Relaxed structures: GeSbTe3

In GeSbTe3, every Sb atom was replaced by P or Bi. Each began in the structure of GeSbTe3, and the atoms and the lattice relaxed within its symmetry.

GeSbTe3 (R-3), relaxed in rev-vdW-DF2 (VASP):
{"group": "R-3", "cell": {"a": 7.316, "c": 20.97}, "sites": [["Ge", "6c", 0, 0, 0.058], ["Sb", "6c", 0, 0, 0.3339], ["Te", "18f", 0.0028, 0.3448, 0.9046]]}

GeSbTe3 (R-3), relaxed in r2SCAN+D3(BJ) (GPAW):
{"group": "R-3", "cell": {"a": 7.251, "c": 21.401}, "sites": [["Ge", "6c", 0, 0, 0.0561], ["Sb", "6c", 0, 0, 0.3336], ["Te", "18f", 0.0022, 0.6604, 0.9079]]}

GeBiTe3 (R-3), held on the lattice of GeSbTe3, relaxed in rev-vdW-DF2 (VASP):
{"group": "R-3", "cell": {"a": 7.317, "c": 20.965}, "sites": [["Bi", "6c", 0, 0, 0.3338], ["Ge", "6c", 0, 0, 0.058], ["Te", "18f", 0.0011, 0.6609, 0.9023]]}

GeBiTe3 (R-3), held on the lattice of GeSbTe3, relaxed in r2SCAN+D3(BJ) (GPAW):
{"group": "R-3", "cell": {"a": 7.251, "c": 21.4}, "sites": [["Bi", "6c", 0, 0, 0.3336], ["Ge", "6c", 0, 0, 0.0562], ["Te", "18f", 0.0006, 0.3372, 0.9053]]}
